Relaxed structures: Pm-3m Mg3NF3(100) on P-3m1 CaMg2N2(0001)

3 cells of Mg3NF3(100) on 5 of CaMg2N2(0001), with [011] along [1-100]; the film is strained by +3.2% and −0.7% in the plane and −0.4% along its normal. The learned potential PET-MAD placed the film on the substrate, for up to three pairs of terminations. DFT then relaxed up to 6 Å on each side of the interface, with the rest of the substrate held and the rest of the film rigid, and the same atoms of each slab alone.

The interface (15 Ca, 45 F, 75 Mg and 45 N atoms), relaxed in r2SCAN+rVV10:
180
Lattice="0 6.1023 0 -8.8079 -3.0511 0 0 0 51.2" pbc="T T F"
Mg -7.046 -2.032 6.897
Mg -5.285 1.019 6.897
Mg -1.761 1.019 6.897
Mg -3.523 4.07 6.897
Mg 0 4.07 6.897
N -5.284 -1.016 7.488
N -7.046 2.035 7.488
N -3.522 2.035 7.488
N 0.001 2.035 7.488
N -1.761 5.086 7.488
Ca -8.801 -3.047 9.09
Ca -7.04 0.004 9.09
Ca -3.517 0.004 9.09
Ca -5.278 3.055 9.09
Ca -1.755 3.055 9.09
N -7.045 -2.034 10.716
N -8.807 1.017 10.716
N -5.284 1.017 10.716
N -1.761 1.017 10.716
N -3.522 4.068 10.716
Mg -5.284 -1.017 11.261
Mg -7.046 2.034 11.261
Mg -3.522 2.034 11.261
Mg 0.001 2.034 11.261
Mg -1.761 5.085 11.261
Mg -7.046 -2.034 12.95
Mg -5.285 1.017 12.95
Mg -1.762 1.017 12.95
Mg -3.523 4.068 12.95
Mg 0 4.068 12.95
N -5.285 -1.017 13.509
N -7.046 2.034 13.509
N -3.523 2.034 13.509
N 0 2.034 13.509
N -1.762 5.085 13.509
Ca -7.046 0 15.125
Ca -3.523 0 15.125
Ca 0 0 15.125
Ca -5.285 3.051 15.125
Ca -1.762 3.051 15.125
N -7.046 -2.034 16.742
N -5.285 1.017 16.742
N -1.762 1.017 16.742
N -3.523 4.068 16.742
N 0 4.068 16.742
Mg -5.285 -1.017 17.3
Mg -7.046 2.034 17.3
Mg -3.523 2.034 17.3
Mg 0 2.034 17.3
Mg -1.762 5.085 17.3
Mg -7.058 -2.034 19.014
Mg -5.273 1.018 19.014
Mg -1.761 1.006 19
Mg -3.515 4.074 18.98
Mg -0.008 4.074 18.98
N -5.266 -1.019 19.519
N -7.064 2.032 19.519
N -3.488 2.046 19.568
N -0.035 2.046 19.569
N -1.762 5.068 19.608
Ca -7.063 0.036 21.115
Ca -5.268 3.087 21.115
Ca -3.533 -0.022 21.209
Ca -8.797 3.029 21.21
Ca -1.761 3.021 21.169
N -7.067 -1.994 22.484
N -5.263 1.057 22.484
N -8.651 0.991 23.045
N -3.679 4.041 23.045
N -1.761 0.945 23.054
Mg -5.492 -0.847 23.263
Mg -6.838 2.204 23.263
Mg -8.727 -1.097 23.367
Mg -3.602 1.953 23.367
Mg -1.761 4.955 23.566
F -5.88 -0.804 25.21
F -6.448 2.248 25.21
Mg -8.024 0.93 25.281
Mg -4.304 3.981 25.281
Mg -1.76 0.922 25.37
F -3.307 2.229 25.388
F -0.214 2.229 25.388
F -3.025 -0.647 25.459
F -0.494 5.457 25.459
Mg -6.151 -0.697 27.271
Mg -6.176 2.355 27.271
F -7.618 -2.222 27.401
N -7.659 0.825 27.373
F -4.71 0.829 27.402
N -4.669 3.876 27.373
Mg -3.21 -0.661 27.491
N -1.76 0.882 27.495
Mg -3.243 2.351 27.507
Mg -0.277 2.351 27.507
F -1.76 3.89 27.465
Mg -0.31 5.441 27.492
F -6.159 -0.684 29.483
F -3.24 -0.683 29.527
Mg -7.576 0.841 29.495
Mg -1.76 0.857 29.549
F -6.166 2.365 29.483
F -3.252 2.374 29.544
F -0.269 2.374 29.544
Mg -4.751 3.893 29.495
F -0.28 5.419 29.527
F -7.632 -2.205 31.605
Mg -6.164 -0.679 31.605
Mg -3.228 -0.679 31.605
N -7.632 0.846 31.605
F -4.696 0.846 31.605
N -1.76 0.846 31.605
Mg -6.164 2.372 31.605
Mg -3.228 2.372 31.605
Mg -0.292 2.372 31.605
N -4.696 3.898 31.605
F -1.76 3.898 31.605
Mg -0.292 5.423 31.605
F -6.164 -0.679 33.687
F -3.228 -0.679 33.687
Mg -7.632 0.846 33.687
Mg -1.76 0.846 33.687
F -6.164 2.372 33.687
F -3.228 2.372 33.687
F -0.292 2.372 33.687
Mg -4.696 3.898 33.687
F -0.292 5.423 33.687
F -7.632 -2.205 35.769
Mg -6.164 -0.679 35.769
Mg -3.228 -0.679 35.769
N -7.632 0.846 35.769
F -4.696 0.846 35.769
N -1.76 0.846 35.769
Mg -6.164 2.372 35.769
Mg -3.228 2.372 35.769
Mg -0.292 2.372 35.769
N -4.696 3.898 35.769
F -1.76 3.898 35.769
Mg -0.292 5.423 35.769
F -6.164 -0.679 37.851
F -3.228 -0.679 37.851
Mg -7.632 0.846 37.851
Mg -1.76 0.846 37.851
F -6.164 2.372 37.851
F -3.228 2.372 37.851
F -0.292 2.372 37.851
Mg -4.696 3.898 37.851
F -0.292 5.423 37.851
F -7.633 -2.205 39.93
Mg -6.165 -0.679 39.94
Mg -3.228 -0.68 39.94
N -7.632 0.846 39.933
F -4.697 0.846 39.93
N -1.761 0.846 39.933
Mg -6.164 2.371 39.94
Mg -3.228 2.372 39.94
Mg -0.292 2.371 39.94
N -4.697 3.897 39.933
F -1.761 3.897 39.93
Mg -0.293 5.423 39.94
F -6.167 -0.684 42.022
F -3.231 -0.68 42.022
Mg -7.636 0.845 42.028
Mg -1.764 0.845 42.028
F -6.167 2.372 42.022
F -3.231 2.367 42.022
F -0.295 2.372 42.022
Mg -4.7 3.896 42.028
F -0.295 5.418 42.022
Mg -6.17 -0.682 44.138
Mg -3.234 -0.68 44.139
N -7.637 0.844 44.112
N -1.765 0.844 44.112
Mg -6.17 2.371 44.139
Mg -3.234 2.369 44.138
Mg -0.298 2.371 44.139
N -4.701 3.895 44.112
Mg -0.298 5.42 44.138
F -7.638 -2.208 44.324
F -4.702 0.843 44.324
F -1.766 3.894 44.324

The strained slab of Pm-3m Mg3NF3(100) alone (45 F, 45 Mg and 15 N atoms), relaxed in r2SCAN+rVV10:
105
Lattice="0 6.1023 0 -8.8079 -3.0511 0 0 0 32" pbc="T T F"
F -6.162 -0.675 6.488
F -3.226 -0.676 6.488
F -6.162 2.376 6.488
F -3.226 2.376 6.488
F -0.29 2.376 6.488
F -0.29 5.427 6.488
Mg -7.63 0.85 6.584
Mg -1.758 0.85 6.584
Mg -4.694 3.901 6.584
F -7.629 -2.201 8.616
Mg -6.162 -0.675 8.591
Mg -3.225 -0.675 8.591
N -7.629 0.85 8.611
F -4.694 0.85 8.616
N -1.757 0.85 8.611
Mg -6.162 2.376 8.591
Mg -3.226 2.376 8.591
Mg -0.29 2.376 8.591
N -4.693 3.901 8.611
F -1.758 3.901 8.616
Mg -0.29 5.427 8.591
F -6.161 -0.675 10.685
F -3.224 -0.675 10.685
Mg -7.628 0.851 10.692
Mg -1.756 0.851 10.692
F -6.16 2.376 10.685
F -3.225 2.376 10.685
F -0.289 2.376 10.685
Mg -4.692 3.902 10.692
F -0.289 5.427 10.685
F -7.627 -2.2 12.775
Mg -6.159 -0.675 12.775
Mg -3.223 -0.675 12.775
N -7.627 0.851 12.775
F -4.691 0.851 12.775
N -1.755 0.851 12.775
Mg -6.159 2.377 12.775
Mg -3.223 2.377 12.775
Mg -0.287 2.377 12.775
N -4.691 3.902 12.775
F -1.755 3.902 12.775
Mg -0.287 5.428 12.775
F -6.159 -0.675 14.857
F -3.223 -0.675 14.857
Mg -7.627 0.851 14.857
Mg -1.755 0.851 14.857
F -6.159 2.377 14.857
F -3.223 2.377 14.857
F -0.287 2.377 14.857
Mg -4.691 3.902 14.857
F -0.287 5.428 14.857
F -7.627 -2.2 16.939
Mg -6.159 -0.675 16.939
Mg -3.223 -0.675 16.939
N -7.627 0.851 16.939
F -4.691 0.851 16.939
N -1.755 0.851 16.939
Mg -6.159 2.377 16.939
Mg -3.223 2.377 16.939
Mg -0.287 2.377 16.939
N -4.691 3.902 16.939
F -1.755 3.902 16.939
Mg -0.287 5.428 16.939
F -6.159 -0.675 19.021
F -3.223 -0.675 19.021
Mg -7.627 0.851 19.021
Mg -1.755 0.851 19.021
F -6.159 2.377 19.021
F -3.223 2.377 19.021
F -0.287 2.377 19.021
Mg -4.691 3.902 19.021
F -0.287 5.428 19.021
F -7.628 -2.201 21.1
Mg -6.16 -0.675 21.11
Mg -3.224 -0.675 21.11
N -7.628 0.85 21.103
F -4.692 0.851 21.1
N -1.756 0.85 21.103
Mg -6.16 2.376 21.11
Mg -3.224 2.376 21.11
Mg -0.288 2.376 21.11
N -4.692 3.901 21.103
F -1.756 3.902 21.1
Mg -0.288 5.428 21.11
F -6.163 -0.679 23.192
F -3.226 -0.675 23.192
Mg -7.632 0.849 23.198
Mg -1.76 0.849 23.198
F -6.162 2.376 23.192
F -3.227 2.372 23.192
F -0.29 2.376 23.192
Mg -4.696 3.9 23.198
F -0.291 5.423 23.192
Mg -6.165 -0.677 25.308
Mg -3.229 -0.676 25.309
N -7.632 0.848 25.282
N -1.761 0.848 25.282
Mg -6.165 2.375 25.309
Mg -3.229 2.374 25.308
Mg -0.293 2.375 25.309
N -4.697 3.9 25.282
Mg -0.293 5.425 25.308
F -7.633 -2.203 25.494
F -4.697 0.848 25.494
F -1.762 3.899 25.494

The interface (15 Ca, 45 F, 75 Mg and 45 N atoms), relaxed in r2SCAN+rVV10:
180
Lattice="0 6.1023 0 -8.8079 -3.0511 0 0 0 51.2" pbc="T T F"
Mg -7.046 -2.032 6.847
Mg -5.285 1.019 6.847
Mg -1.761 1.019 6.847
Mg -3.523 4.07 6.847
Mg 0 4.07 6.847
N -5.284 -1.016 7.438
N -7.046 2.035 7.438
N -3.522 2.035 7.438
N 0.001 2.035 7.438
N -1.761 5.086 7.438
Ca -8.801 -3.047 9.04
Ca -7.04 0.004 9.04
Ca -3.517 0.004 9.04
Ca -5.278 3.055 9.04
Ca -1.755 3.055 9.04
N -7.045 -2.034 10.666
N -8.807 1.017 10.666
N -5.284 1.017 10.666
N -1.761 1.017 10.666
N -3.522 4.068 10.666
Mg -5.284 -1.017 11.211
Mg -7.046 2.034 11.211
Mg -3.522 2.034 11.211
Mg 0.001 2.034 11.211
Mg -1.761 5.085 11.211
Mg -7.046 -2.034 12.9
Mg -5.285 1.017 12.9
Mg -1.762 1.017 12.9
Mg -3.523 4.068 12.9
Mg 0 4.068 12.9
N -5.285 -1.017 13.459
N -7.046 2.034 13.459
N -3.523 2.034 13.459
N 0 2.034 13.459
N -1.762 5.085 13.459
Ca -7.046 0 15.075
Ca -3.523 0 15.075
Ca 0 0 15.075
Ca -5.285 3.051 15.075
Ca -1.762 3.051 15.075
N -7.046 -2.034 16.692
N -5.285 1.017 16.692
N -1.762 1.017 16.692
N -3.523 4.068 16.692
N 0 4.068 16.692
Mg -5.285 -1.017 17.25
Mg -7.046 2.034 17.25
Mg -3.523 2.034 17.25
Mg 0 2.034 17.25
Mg -1.762 5.085 17.25
Mg -8.798 0.997 18.919
Mg -1.774 0.998 18.918
Mg -7.011 -2.037 18.965
Mg -5.285 1.066 18.961
Mg -3.558 4.067 18.966
N -8.805 -1.036 19.484
N -5.285 -0.981 19.533
N -7.063 2.033 19.505
N -3.507 2.034 19.507
N -1.765 5.067 19.485
Ca -1.728 3.014 21.005
Ca -0.035 6.066 21.003
Ca -6.996 0.063 21.108
Ca -3.578 0.065 21.117
Ca -5.283 3.087 21.4
N -0.103 4.003 22.55
N -1.657 0.953 22.567
N -5.289 1.082 22.706
N -6.998 -2.036 22.98
N -3.574 4.072 22.977
Mg -8.774 -1.017 23.169
Mg -1.792 5.082 23.166
Mg -7.363 2.038 23.371
Mg -3.201 2.048 23.386
Mg -5.289 -0.824 23.465
Mg -6.791 -2.267 25.296
Mg -3.81 3.836 25.316
F -8.334 -0.836 25.433
F -2.273 5.268 25.455
N -5.302 -0.774 25.619
Mg -0.947 0.686 25.587
N -8.176 2.217 25.552
N -2.428 2.219 25.555
Mg -0.851 3.737 25.601
Mg -3.917 0.767 25.75
F -5.302 2.303 25.708
Mg -6.686 0.769 25.753
F -0.904 0.711 27.64
F -0.892 3.76 27.644
F -6.801 -2.31 27.716
Mg -5.305 -0.94 27.697
F -6.779 0.704 27.726
F -3.827 0.705 27.725
Mg -8.195 2.305 27.674
Mg -2.409 2.298 27.676
F -3.804 3.792 27.711
Mg -6.776 -2.335 29.792
F -8.245 -0.806 29.781
N -5.303 -0.82 29.786
F -2.361 -0.806 29.779
Mg -6.769 0.71 29.778
Mg -3.838 0.71 29.778
Mg -0.904 0.72 29.767
N -8.243 2.245 29.77
F -5.303 2.235 29.781
N -2.364 2.244 29.77
Mg -3.83 3.767 29.791
Mg -0.894 3.771 29.766
F -6.772 -2.337 31.864
Mg -5.304 -0.811 31.864
F -6.772 0.715 31.864
F -3.836 0.715 31.864
F -0.9 0.715 31.864
Mg -8.24 2.24 31.864
Mg -2.368 2.24 31.864
F -3.836 3.766 31.864
F -0.9 3.766 31.864
Mg -6.772 -2.337 33.946
F -8.24 -0.811 33.946
N -5.304 -0.811 33.946
F -2.368 -0.811 33.946
Mg -6.772 0.715 33.946
Mg -3.836 0.715 33.946
Mg -0.9 0.715 33.946
N -8.24 2.24 33.946
F -5.304 2.24 33.946
N -2.368 2.24 33.946
Mg -3.836 3.766 33.946
Mg -0.9 3.766 33.946
F -6.772 -2.337 36.029
Mg -5.304 -0.811 36.029
F -6.772 0.715 36.029
F -3.836 0.715 36.029
F -0.9 0.715 36.029
Mg -8.24 2.24 36.029
Mg -2.368 2.24 36.029
F -3.836 3.766 36.029
F -0.9 3.766 36.029
Mg -6.772 -2.337 38.111
F -8.24 -0.811 38.111
N -5.304 -0.811 38.111
F -2.368 -0.811 38.111
Mg -6.772 0.715 38.111
Mg -3.836 0.715 38.111
Mg -0.9 0.715 38.111
N -8.24 2.24 38.111
F -5.304 2.24 38.111
N -2.368 2.24 38.111
Mg -3.836 3.766 38.111
Mg -0.9 3.766 38.111
F -6.774 -2.337 40.193
Mg -5.305 -0.812 40.193
F -6.775 0.712 40.193
F -3.838 0.714 40.193
F -0.903 0.712 40.193
Mg -8.241 2.239 40.193
Mg -2.369 2.239 40.193
F -3.839 3.763 40.193
F -0.902 3.765 40.193
Mg -6.776 -2.337 42.297
F -8.243 -0.812 42.258
N -5.307 -0.813 42.271
F -2.371 -0.812 42.258
Mg -6.777 0.711 42.297
Mg -3.84 0.714 42.297
Mg -0.905 0.711 42.297
N -8.243 2.238 42.271
F -5.307 2.239 42.258
N -2.371 2.238 42.271
Mg -3.841 3.763 42.297
Mg -0.904 3.766 42.297
Mg -5.307 -0.814 44.31
Mg -8.243 2.238 44.31
Mg -2.371 2.237 44.31
F -6.779 -2.335 44.38
F -6.776 0.714 44.38
F -3.843 0.716 44.38
F -0.904 0.714 44.38
F -3.84 3.765 44.38
F -0.907 3.767 44.38

The strained slab of Pm-3m Mg3NF3(100) alone (45 F, 45 Mg and 15 N atoms), relaxed in r2SCAN+rVV10:
105
Lattice="0 6.1023 0 -8.8079 -3.0511 0 0 0 32" pbc="T T F"
F -8.244 -0.809 6.523
F -2.372 -0.809 6.523
F -5.308 2.242 6.523
Mg -6.776 -2.334 6.7
N -5.308 -0.809 6.718
Mg -6.776 0.717 6.7
Mg -3.84 0.717 6.7
Mg -0.904 0.717 6.7
N -8.244 2.243 6.718
N -2.372 2.243 6.718
Mg -3.84 3.768 6.7
Mg -0.904 3.768 6.7
F -6.776 -2.334 8.797
Mg -5.307 -0.808 8.802
F -6.776 0.717 8.797
F -3.839 0.717 8.797
F -0.904 0.717 8.797
Mg -8.243 2.243 8.802
Mg -2.371 2.243 8.802
F -3.84 3.768 8.797
F -0.903 3.769 8.797
Mg -6.774 -2.333 10.89
F -8.242 -0.808 10.886
N -5.306 -0.808 10.889
F -2.37 -0.808 10.886
Mg -6.774 0.718 10.89
Mg -3.838 0.718 10.89
Mg -0.902 0.718 10.89
N -8.242 2.243 10.889
F -5.306 2.243 10.886
N -2.37 2.243 10.889
Mg -3.838 3.769 10.89
Mg -0.902 3.769 10.89
F -6.773 -2.333 12.977
Mg -5.305 -0.807 12.977
F -6.773 0.718 12.977
F -3.837 0.718 12.977
F -0.901 0.718 12.977
Mg -8.241 2.244 12.977
Mg -2.369 2.244 12.977
F -3.837 3.769 12.977
F -0.901 3.769 12.977
Mg -6.773 -2.333 15.059
F -8.241 -0.807 15.059
N -5.305 -0.807 15.059
F -2.369 -0.807 15.059
Mg -6.773 0.718 15.059
Mg -3.837 0.718 15.059
Mg -0.901 0.718 15.059
N -8.241 2.244 15.059
F -5.305 2.244 15.059
N -2.369 2.244 15.059
Mg -3.837 3.769 15.059
Mg -0.901 3.769 15.059
F -6.773 -2.333 17.142
Mg -5.305 -0.807 17.142
F -6.773 0.718 17.142
F -3.837 0.718 17.142
F -0.901 0.718 17.142
Mg -8.241 2.244 17.142
Mg -2.369 2.244 17.142
F -3.837 3.769 17.142
F -0.901 3.769 17.142
Mg -6.773 -2.333 19.224
F -8.241 -0.807 19.224
N -5.305 -0.807 19.224
F -2.369 -0.807 19.224
Mg -6.773 0.718 19.224
Mg -3.837 0.718 19.224
Mg -0.901 0.718 19.224
N -8.241 2.244 19.224
F -5.305 2.244 19.224
N -2.369 2.244 19.224
Mg -3.837 3.769 19.224
Mg -0.901 3.769 19.224
F -6.776 -2.333 21.306
Mg -5.307 -0.809 21.306
F -6.777 0.716 21.306
F -3.839 0.718 21.306
F -0.905 0.716 21.306
Mg -8.243 2.243 21.306
Mg -2.371 2.243 21.306
F -3.841 3.767 21.306
F -0.904 3.769 21.306
Mg -6.778 -2.333 23.41
F -8.245 -0.809 23.37
N -5.309 -0.809 23.384
F -2.373 -0.809 23.37
Mg -6.779 0.715 23.41
Mg -3.842 0.718 23.41
Mg -0.907 0.715 23.41
N -8.245 2.242 23.384
F -5.309 2.242 23.37
N -2.373 2.242 23.384
Mg -3.843 3.766 23.41
Mg -0.906 3.769 23.41
Mg -5.309 -0.81 25.424
Mg -8.245 2.241 25.424
Mg -2.373 2.241 25.424
F -6.781 -2.332 25.493
F -6.778 0.718 25.493
F -3.845 0.72 25.493
F -0.906 0.718 25.493
F -3.842 3.769 25.493
F -0.909 3.771 25.493
